Relaxed structures: amorphous Al73Ta27 oxide

A learned potential made each cell by melting and quenching, and DFT then relaxed it at 0 K.

A cell of the glass, with its volume free (Al26O64Ta10), relaxed in r2SCAN+rVV10:
100
Lattice="10.4852 0 0 0 10.4852 0 0 0 10.4852" pbc="T T T"
O 2.363 6.301 0.026
Al 0.08 0.839 0.162
O 1.277 2.099 0.17
Al 5.623 4.551 0.243
O 8.392 9.125 0.329
O 6.385 2.941 0.388
Ta 7.569 7.37 0.828
O 9.33 1.742 0.999
Ta 2.041 8.826 0.961
O 0.307 9.8 1.039
O 5.279 0.052 1.225
Al 7.532 1.654 1.202
O 4.434 4.983 1.448
Al 3.896 1.216 1.459
O 9.029 4.256 1.552
Ta 0.289 3.294 1.663
O 2.738 10.387 1.678
Al 2.785 5.839 1.765
O 1.614 4.497 1.886
Al 9.198 9.61 1.954
O 7.179 5.745 2.234
O 7.661 0.1 2.28
O 2.345 7.531 2.257
O 6.181 8.006 2.328
O 8.813 7.907 2.388
Al 6.12 9.754 2.599
O 4.162 2.389 2.651
O 7.272 2.688 2.691
O 0.929 1.855 2.83
Al 4.445 4.035 2.991
Ta 7.991 4.203 3.345
O 10.262 9.902 3.391
O 3.282 5.232 3.583
Al 6.147 6.626 3.582
O 9.953 3.813 3.729
O 5.817 4.734 4.008
O 5.076 10.03 3.955
Al 8.962 7.697 4.112
Ta 0.953 0.538 4.205
O 7.683 6.487 4.62
O 0.029 7.198 4.61
O 2.397 9.837 4.642
O 4.92 7.408 4.684
Al 5.427 0.861 5.056
O 8.378 8.991 5.072
O 4.856 2.531 5.199
O 7.718 3.48 5.18
Al 0.505 3.687 5.235
Al 2.928 5.691 5.197
O 1.849 2.464 5.304
O 7.101 0.839 5.354
Ta 3.802 8.775 5.433
O 10.244 0.771 5.614
O 1.316 5.181 5.632
Al 5.985 3.878 5.66
O 2.539 7.333 5.662
Al 3.36 2.756 6.13
O 4.413 0.04 6.229
Ta 8.496 -0.001 6.204
O 3.872 4.546 6.359
Ta 0.461 6.982 6.414
Al 7.535 6.493 6.452
O 9.996 3.695 6.652
O 6.787 4.924 6.858
O 9.237 6.447 6.94
O 0.385 8.813 6.977
Ta 8.288 3.37 7.25
O 6.443 7.484 7.285
O 8.631 1.578 7.462
O 6.295 2.515 7.472
O 3.325 8.817 7.507
O 3.68 2.056 7.735
O 7.98 9.555 7.737
Al 3.626 0.117 7.801
O 1.533 6.407 8.086
Al 3.849 4.79 8.157
Al 0.784 9.727 8.397
O 2.015 0.528 8.535
O 4.203 6.461 8.557
O 2.394 3.969 8.789
Al 5.878 6.996 8.801
O 5.034 0.154 8.874
Al 2.8 7.571 8.912
O 8.242 3.99 9.017
O 9.961 0.13 9.177
Ta 5.661 2.061 9.161
O 5.028 4 9.157
Al 2.467 2.211 9.261
Al 8.245 10.121 9.331
Al 1.4 5.268 9.464
O 1.377 8.559 9.562
O 7.197 0.938 9.942
O 6.296 8.324 9.951
O 0.162 4.344 10.217
O 6.485 5.974 10.189
O 3.894 1.919 10.307
Al 8.993 4.814 10.321
O 3.662 8.628 10.297
Al 5.129 9.567 10.251
O 8.974 6.54 10.439

A cell of the glass, with its volume free (Al26O64Ta10), relaxed in r2SCAN+rVV10:
100
Lattice="10.5379 0 0 0 10.5379 0 0 0 10.5379" pbc="T T T"
O 8.627 7.931 0.083
O 2.707 4.813 0.236
O 2.557 0.334 0.546
Al 4.469 8.139 0.521
O 0.738 8.848 0.493
Al 1.568 1.808 0.675
O 0.098 4.453 0.839
Al 5.904 5.498 0.776
Al 6.957 9.164 0.796
Ta 8.662 1.365 0.912
Al 5.562 2.415 0.885
O 5.205 9.657 1.058
O 10.493 1.525 1.259
O 7.59 5.533 1.468
O 1.919 6.61 1.518
O 4.622 6.599 1.486
O 8.144 10.281 1.496
Al 8.435 7.041 1.603
O 5.751 3.963 1.67
Ta 1.565 4.726 1.911
Al 3.773 10.47 1.889
O 2.331 2.891 1.967
O 3.183 8.727 2.044
O 4.746 1.462 2.146
O 7.826 2.475 2.13
O 7.146 8.07 2.248
Ta 0.894 8.239 2.294
O 9.969 7.127 2.413
Al 7.503 4.128 2.644
Ta 3.753 7.1 3.139
Al 3.524 2.204 3.172
O 0.393 9.677 3.293
O 2.765 0.617 3.357
O 3.351 5.333 3.517
O 9.062 4.114 3.571
O 1.091 4.606 3.778
Al 6.808 8.332 3.938
O 2.025 7.656 3.97
O 6.513 4.605 4.1
O 5.154 7.674 4.173
Al 1.272 0.265 4.285
O 0.203 1.644 4.325
O 6.861 9.986 4.486
O 3.913 3.14 4.589
O 8.136 7.507 4.734
Ta 10.295 3.382 4.755
Al 2.673 4.623 5.128
O 6.338 2.038 5.397
Ta 5.645 3.79 5.433
Al 1.857 7.972 5.701
O 1.864 9.873 5.683
O 1.523 3.491 5.915
O 4.601 10.46 6.006
Ta 6.417 0.26 6.087
O 4.316 5.082 6.116
O 9.591 9.782 6.091
O 2.069 6.077 6.179
O 9.246 3.378 6.272
Ta 9 7.967 6.303
O 0.378 7.736 6.545
O 3.256 8.138 6.818
Al 3.217 9.887 6.831
O 9.392 5.974 6.869
O 7.048 8.754 6.886
O 6.751 4.283 7.058
Al 3.785 6.481 7.159
O 7.96 0.731 7.31
O 0.525 1.502 7.358
Al 0.611 6.1 7.423
Al 8.595 4.454 7.518
Al 1.524 2.975 7.649
Ta 9.871 0.208 7.765
O 5.457 6.898 7.8
O 5.66 1.1 8.046
O 3.297 2.961 7.998
O 0.727 4.489 8.197
Al 6.16 5.365 8.301
O 8.988 8.442 8.284
O 3.092 0.034 8.471
O 3.19 5.708 8.624
Al 4.101 1.51 8.7
O 7.686 6.118 8.704
Ta 7.04 7.935 8.686
O 0.588 9.635 8.785
Al 7.178 0.853 8.951
O 8.881 3.705 9.089
O 0.703 6.85 9.178
O 9.017 0.781 9.483
Al 3.689 4.089 9.465
O 6.889 9.692 9.549
O 1.217 2.572 9.67
Al 10.485 3.85 9.679
O 5.385 4.781 9.725
Al 10.165 8.23 9.678
Al 2.095 9.67 9.81
Al 2.286 6.467 9.987
O 3.091 8.128 9.957
O 4.25 2.455 10.198
O 6.885 1.766 10.437
O 6.029 7.508 10.37

A cell of the glass, with its volume free (Al26O64Ta10), relaxed in r2SCAN+rVV10:
100
Lattice="10.7498 0 0 0 10.7498 0 0 0 10.7498" pbc="T T T"
Ta 0.018 2.56 0.098
Al 5.587 1.716 0.258
O 6.365 0.191 0.426
O 1.416 3.925 0.417
O 1.348 1.17 0.486
O 6.829 2.859 0.649
Ta 8.424 8.156 0.697
Ta 2.693 10.568 0.743
O 4.211 9.115 0.911
O 6.508 8.265 1.023
O 4.048 1.571 1.185
O 9.492 1.917 1.319
O 7.622 5.03 1.32
O 9.556 9.399 1.44
O 3.134 5.724 1.806
Al 1.641 4.855 2.109
Al 6.922 3.601 2.346
O 10.639 5.084 2.257
Al 5.274 8.493 2.258
Al 8.989 5.496 2.372
O 5.164 3.888 2.48
O 2.343 10.056 2.479
Al 3.947 2.592 2.617
O 8.614 7.275 2.571
Al 8.715 1.295 2.763
Al 4.449 5.49 2.868
O 5.512 6.905 3.024
O 7.067 1.918 3.061
O 2.444 3.38 3.106
O 5.466 9.855 3.204
O 0.46 8.009 3.34
O 8.213 10.469 3.421
Ta 9.47 8.951 3.478
O 8.189 4.318 3.593
Al 6.287 0.448 3.808
O 4.562 1.53 3.94
O 1.779 5.571 3.936
Al 1.7 9.35 3.939
O 9.623 1.971 4.111
O 0.155 10.273 4.172
Al 0.883 6.888 4.648
O 4.962 5.247 4.661
Al 6.237 6.498 4.694
Al 9.135 3.496 4.88
O 8.928 8.187 5.02
Al 0.018 1.017 5.076
Ta 1.822 4.025 5.064
O 2.121 8.025 5.142
O 1.61 1.871 5.192
O 0.004 4.041 5.152
O 2.823 10.252 5.16
O 6.17 8.091 5.298
Ta 3.446 1.259 5.469
O 6.246 0.205 5.588
O 3.569 3.244 5.806
O 7.551 5.907 5.815
O 10.612 6.689 6.095
Al 4.87 4.355 6.161
O 2.099 5.208 6.505
Al 8.808 7.162 6.518
Al 2.702 8.935 6.54
O 10.095 0.844 6.594
O 8.78 3.359 6.649
Ta 6.121 9.389 6.583
O 6.221 3.425 6.739
O 4.364 8.666 7.084
O 4.05 0.929 7.164
Al 7.672 4.694 7.24
O 5.061 5.747 7.223
O 7.923 8.809 7.233
Al 1.003 6.294 7.452
O 1.602 9.946 7.509
Al 9.423 1.958 7.657
O 2.323 7.513 7.793
O 8.752 5.958 7.961
O 7.887 1.236 8.247
Al 6.584 2.466 8.201
Ta 4.073 6.811 8.356
O 6.139 10.142 8.437
Al 8.095 10.143 8.532
O 10.699 7.461 8.559
Al 3.718 1.445 8.803
O 0.723 5.111 8.769
O 2.583 2.71 8.942
O 7.269 3.978 8.901
Ta 0.625 9.181 8.881
O 9.834 10.147 8.978
O 10.422 2.137 9.102
O 5.286 2.108 9.305
O 3.35 5.506 9.434
Al 9.898 5.75 9.35
Al 2.123 4.262 9.522
O 5.247 7.685 9.462
O 3.878 10.707 9.819
O 7.712 9.093 9.922
O 9.527 4.203 10.341
Ta 5.653 9.472 10.27
O 1.589 9.329 10.495
Al 7.789 4.08 10.575
O 9.359 6.791 10.67
